Relaxed surfaces of Cu3Sn (Cmcm)

Miller indices refer to the conventional cell with roughly a = 5.5 Å, b = 38.2 Å, c = 4.3 Å. A slab's termination, or an adsorbate's site, needn't be the most stable one. Unless it was free, the lattice is the bulk crystal's, which may come from another functional.

A (010) slab (24 Cu and 8 Sn atoms), relaxed in r2SCAN with the first 16 atoms held:
32
Lattice="4.2796 0 0 0 5.4653 0 0 0 31.9822" pbc="T T F"
Sn 3.21 0 11.936
Cu 3.21 2.733 12.183
Cu 1.07 1.375 12.85
Cu 1.07 4.09 12.85
Cu 3.21 1.334 14.34
Cu 3.21 4.131 14.34
Cu 1.07 0 15.055
Sn 1.07 2.733 15.208
Sn 3.21 0 16.755
Cu 3.21 2.733 16.947
Cu 1.07 1.436 17.639
Cu 1.07 4.03 17.639
Cu 3.21 1.436 19.14
Cu 3.21 4.03 19.14
Cu 1.07 2.733 19.831
Sn 1.07 0 20.023
Sn 3.21 0 7.062
Cu 3.21 2.733 7.496
Cu 1.07 1.383 8.034
Cu 1.07 4.082 8.034
Cu 3.21 1.312 9.534
Cu 3.21 4.153 9.534
Cu 1.07 0 10.187
Sn 1.07 2.733 10.434
Sn 3.21 2.733 21.587
Cu 3.21 0 21.752
Cu 1.07 1.3 22.446
Cu 1.07 4.165 22.446
Cu 3.21 1.36 23.943
Cu 3.21 4.105 23.943
Cu 1.07 2.733 24.472
Sn 1.07 0 24.935

A (010) slab (24 Cu and 8 Sn atoms), relaxed in r2SCAN with the first 16 atoms held:
32
Lattice="4.2796 0 0 0 5.4653 0 0 0 31.9287" pbc="T T F"
Sn 3.21 2.733 11.955
Cu 3.21 0 12.108
Cu 1.07 1.334 12.823
Cu 1.07 4.131 12.823
Cu 3.21 1.375 14.313
Cu 3.21 4.09 14.313
Cu 1.07 2.733 14.98
Sn 1.07 0 15.227
Sn 3.21 2.733 16.72
Cu 3.21 0 16.945
Cu 1.07 1.346 17.629
Cu 1.07 4.119 17.629
Cu 3.21 1.387 19.114
Cu 3.21 4.079 19.114
Cu 1.07 2.733 19.798
Sn 1.07 0 20.023
Sn 3.21 0 7.085
Cu 3.21 2.733 7.484
Cu 1.07 1.439 8.008
Cu 1.07 4.026 8.008
Cu 3.21 1.396 9.548
Cu 3.21 4.069 9.548
Cu 1.07 2.733 10.206
Sn 1.07 0 10.38
Sn 3.21 2.733 21.531
Cu 3.21 0 21.782
Cu 1.07 1.31 22.43
Cu 1.07 4.155 22.43
Cu 3.21 1.386 23.933
Cu 3.21 4.079 23.933
Cu 1.07 2.733 24.466
Sn 1.07 0 24.901

A (130) slab (72 Cu and 24 Sn atoms), relaxed in r2SCAN with the first 44 atoms held:
96
Lattice="4.2796 0 0 0 20.873 0 0 0 29.6279" pbc="T T F"
Cu 1.07 19.458 11.449
Cu 3.21 12.147 11.6
Cu 3.21 15.128 11.835
Cu 1.07 1.119 11.888
Sn 3.21 17.858 12.132
Sn 1.07 3.864 12.166
Cu 3.21 20.605 12.436
Cu 1.07 6.62 12.55
Cu 3.21 2.3 12.834
Sn 1.07 9.365 12.788
Cu 3.21 5.24 13.14
Cu 1.07 12.067 13.11
Cu 1.07 15.027 13.341
Cu 3.21 7.766 13.471
Cu 3.21 10.713 13.734
Cu 1.07 17.567 13.765
Sn 3.21 13.447 14.016
Sn 1.07 20.305 14.059
Cu 1.07 2.167 14.342
Cu 3.21 16.185 14.31
Cu 1.07 5.114 14.604
Cu 3.21 18.725 14.734
Cu 1.07 7.639 14.935
Cu 3.21 0.812 14.965
Cu 1.07 10.579 15.241
Sn 3.21 3.514 15.287
Cu 3.21 6.259 15.525
Cu 1.07 13.147 15.639
Sn 3.21 9.015 15.909
Sn 1.07 15.894 15.943
Cu 3.21 11.76 16.187
Cu 1.07 18.624 16.24
Cu 1.07 0.732 16.475
Cu 3.21 14.294 16.626
Cu 1.07 3.265 16.914
Cu 3.21 17.274 16.861
Sn 1.07 6.01 17.192
Sn 3.21 20.005 17.159
Cu 3.21 1.879 17.462
Cu 1.07 8.767 17.576
Sn 1.07 11.511 17.814
Cu 3.21 4.446 17.86
Cu 1.07 14.214 18.137
Cu 3.21 7.387 18.166
Sn 1.07 1.804 7.116
Sn 1.07 7.182 7.626
Cu 1.07 4.451 7.751
Cu 3.21 0.426 7.862
Cu 3.21 3.148 8.163
Cu 3.21 5.694 8.439
Cu 1.07 9.83 8.372
Cu 1.07 12.782 8.596
Cu 3.21 8.5 8.712
Sn 3.21 11.276 8.73
Sn 1.07 18.09 8.915
Cu 1.07 15.396 8.981
Cu 1.07 20.792 9.185
Cu 3.21 14.018 9.328
Cu 1.07 2.896 9.667
Cu 3.21 16.588 9.707
Cu 3.21 19.475 9.88
Cu 1.07 5.526 9.957
Sn 3.21 1.314 10.259
Cu 1.07 8.301 10.278
Cu 3.21 4.114 10.498
Cu 1.07 11.005 10.639
Sn 3.21 6.853 10.88
Sn 1.07 13.744 10.996
Cu 3.21 9.659 11.077
Cu 1.07 16.535 11.291
Cu 3.21 10.023 18.442
Cu 1.07 17.166 18.429
Cu 3.21 12.785 18.704
Cu 1.07 19.642 18.843
Sn 3.21 15.57 18.982
Sn 1.07 1.552 19.083
Cu 1.07 4.292 19.305
Cu 3.21 18.304 19.309
Cu 3.21 0.07 19.696
Cu 1.07 7.289 19.685
Cu 3.21 2.908 19.876
Cu 1.07 9.834 19.949
Cu 1.07 12.723 20.272
Cu 3.21 8.533 20.363
Sn 3.21 5.832 20.517
Cu 1.07 15.269 20.653
Sn 3.21 11.181 21.047
Cu 3.21 13.892 21.003
Sn 1.07 17.982 21.232
Cu 1.07 20.734 21.231
Cu 3.21 16.491 21.399
Cu 1.07 2.558 21.516
Cu 3.21 19.399 21.607
Cu 1.07 4.975 21.685
Cu 3.21 3.767 22.158
Sn 3.21 1.124 22.345

A (150) slab (72 Cu and 24 Sn atoms), relaxed in r2SCAN with the first 36 atoms held:
96
Lattice="4.2796 0 0 0 23.5618 0 0 0 27.9316" pbc="T T F"
Cu 1.07 6.267 11.593
Sn 3.21 13.255 11.625
Cu 1.07 3.695 11.721
Cu 3.21 10.546 11.886
Cu 1.07 0.754 12.127
Cu 3.21 7.605 12.292
Cu 3.21 5.033 12.421
Sn 1.07 21.607 12.388
Sn 3.21 2.296 12.717
Cu 1.07 18.875 12.741
Sn 1.07 16.1 12.954
Cu 3.21 23.125 13.024
Cu 1.07 13.359 13.268
Cu 1.07 10.79 13.379
Cu 3.21 20.19 13.397
Cu 3.21 17.652 13.612
Cu 1.07 7.828 13.786
Cu 3.21 14.714 13.94
Sn 1.07 5.097 14.077
Cu 3.21 12.121 14.099
Cu 1.07 2.349 14.367
Sn 3.21 9.372 14.388
Cu 1.07 23.317 14.526
Cu 3.21 6.641 14.68
Cu 1.07 20.379 14.854
Cu 3.21 3.68 15.086
Cu 1.07 17.841 15.069
Cu 3.21 1.111 15.198
Cu 1.07 14.906 15.441
Sn 3.21 21.931 15.512
Sn 1.07 12.174 15.749
Cu 3.21 19.156 15.725
Cu 1.07 9.436 16.045
Sn 3.21 16.424 16.077
Cu 1.07 6.865 16.173
Cu 3.21 13.715 16.339
Cu 1.07 2.971 7.438
Cu 1.07 0.371 7.624
Sn 1.07 18.313 7.811
Cu 3.21 1.679 8.04
Cu 3.21 4.121 7.998
Cu 1.07 21.038 7.959
Sn 3.21 22.503 7.989
Sn 1.07 12.932 8.405
Cu 1.07 15.677 8.48
Cu 3.21 19.813 8.571
Cu 3.21 17.018 8.909
Cu 1.07 10.288 9.033
Cu 1.07 7.678 9.141
Cu 3.21 14.47 9.173
Cu 1.07 4.735 9.323
Cu 3.21 11.58 9.479
Cu 3.21 9.031 9.631
Sn 3.21 6.273 9.687
Sn 1.07 1.922 9.757
Cu 1.07 22.675 9.931
Cu 1.07 19.978 10.162
Cu 3.21 3.547 10.34
Cu 1.07 17.195 10.428
Cu 3.21 0.409 10.561
Cu 3.21 21.456 10.644
Cu 1.07 14.593 10.679
Cu 1.07 11.832 11.045
Sn 3.21 18.706 11.053
Cu 3.21 15.968 11.256
Sn 1.07 9.027 11.352
Cu 1.07 3.911 16.575
Cu 3.21 10.839 16.621
Cu 3.21 8.178 16.832
Sn 1.07 1.236 16.863
Sn 3.21 5.438 17.101
Cu 1.07 22.104 17.197
Cu 3.21 2.667 17.446
Sn 1.07 19.385 17.395
Cu 1.07 16.562 17.66
Cu 3.21 23.469 17.797
Cu 1.07 13.963 17.919
Cu 3.21 20.874 18.065
Cu 1.07 10.979 18.172
Cu 3.21 18.061 18.26
Cu 3.21 15.263 18.566
Sn 1.07 8.3 18.744
Cu 1.07 5.51 18.795
Cu 3.21 9.768 18.828
Sn 3.21 12.503 18.876
Cu 1.07 2.943 19.001
Cu 3.21 6.877 19.248
Cu 1.07 0.042 19.303
Cu 3.21 4.25 19.442
Cu 1.07 21.068 19.553
Cu 1.07 18.327 19.84
Cu 3.21 22.413 20.002
Sn 3.21 1.599 20.071
Sn 1.07 15.622 20.196
Cu 3.21 17.085 20.444
Sn 3.21 19.786 20.671

A (001) slab (72 Cu and 24 Sn atoms), relaxed in r2SCAN:
96
Lattice="5.4653 0 0 2.7327 19.1957 0 0 0 24.979" pbc="T T F"
Sn 5.468 3.124 6.878
Sn 5.468 7.964 6.888
Sn 5.462 12.784 6.903
Sn 5.461 17.566 6.898
Cu 1.285 0.681 7.201
Cu 4.179 0.681 7.201
Cu 2.734 3.382 7.201
Cu 1.311 5.533 7.188
Cu 4.157 5.533 7.187
Cu 2.734 8.213 7.212
Cu 4.157 10.364 7.205
Cu 6.774 10.365 7.205
Cu 2.731 13.004 7.234
Cu 4.136 15.172 7.203
Cu 6.79 15.172 7.203
Cu 2.73 17.628 7.201
Sn 2.733 1.64 9.233
Sn 2.735 6.442 9.233
Cu 5.465 1.472 9.268
Cu 1.303 4.021 9.251
Cu 4.166 4.021 9.251
Cu 5.467 6.331 9.268
Cu 1.301 8.83 9.267
Cu 4.169 8.829 9.267
Cu 5.466 11.148 9.293
Sn 2.733 11.238 9.267
Cu 4.177 13.624 9.288
Cu 6.753 13.624 9.288
Sn 2.731 15.966 9.302
Cu 5.464 15.978 9.292
Cu 4.067 18.392 9.285
Cu 6.861 18.393 9.284
Cu 1.293 0.739 11.39
Cu 4.171 0.74 11.39
Cu 2.733 3.355 11.363
Cu 1.344 5.532 11.376
Cu 4.124 5.532 11.376
Cu 2.732 8.198 11.373
Cu 4.134 10.331 11.404
Cu 6.796 10.331 11.404
Cu 2.731 13.015 11.403
Cu 4.154 15.133 11.431
Cu 6.772 15.133 11.431
Cu 2.731 17.762 11.42
Sn 5.467 3.162 11.451
Sn 5.465 7.936 11.471
Sn 5.463 12.728 11.497
Sn 5.464 17.559 11.482
Sn 2.734 1.636 13.497
Cu 1.426 4.062 13.548
Cu 4.044 4.063 13.548
Sn 2.735 6.468 13.482
Sn 2.733 11.259 13.508
Sn 2.731 16.034 13.528
Cu 5.467 1.434 13.559
Cu 5.467 6.18 13.576
Cu 1.402 8.864 13.575
Cu 4.064 8.865 13.575
Cu 5.466 10.998 13.606
Cu 4.074 13.664 13.603
Cu 6.854 13.664 13.603
Cu 5.465 15.84 13.616
Cu 4.027 18.456 13.589
Cu 6.905 18.457 13.589
Cu 1.337 0.802 15.695
Cu 4.131 0.803 15.694
Cu 2.734 3.217 15.687
Sn 5.467 3.23 15.677
Cu 1.445 5.572 15.691
Cu 4.021 5.572 15.691
Cu 2.732 8.048 15.686
Sn 5.465 7.958 15.712
Cu 4.029 10.367 15.712
Cu 6.897 10.366 15.712
Sn 5.463 12.754 15.746
Cu 2.731 12.865 15.711
Cu 4.032 15.175 15.728
Cu 6.895 15.175 15.728
Sn 5.465 17.556 15.746
Cu 2.733 17.724 15.711
Cu 5.467 6.191 17.745
Cu 5.468 1.567 17.778
Cu 1.408 4.024 17.776
Cu 4.062 4.024 17.776
Cu 1.424 8.831 17.774
Cu 4.041 8.832 17.774
Cu 5.464 10.983 17.767
Cu 4.041 13.663 17.792
Cu 6.887 13.663 17.791
Cu 5.464 15.814 17.778
Cu 4.019 18.515 17.778
Cu 6.913 18.515 17.778
Sn 2.737 1.63 18.081
Sn 2.736 6.412 18.076
Sn 2.73 11.231 18.091
Sn 2.73 16.072 18.101
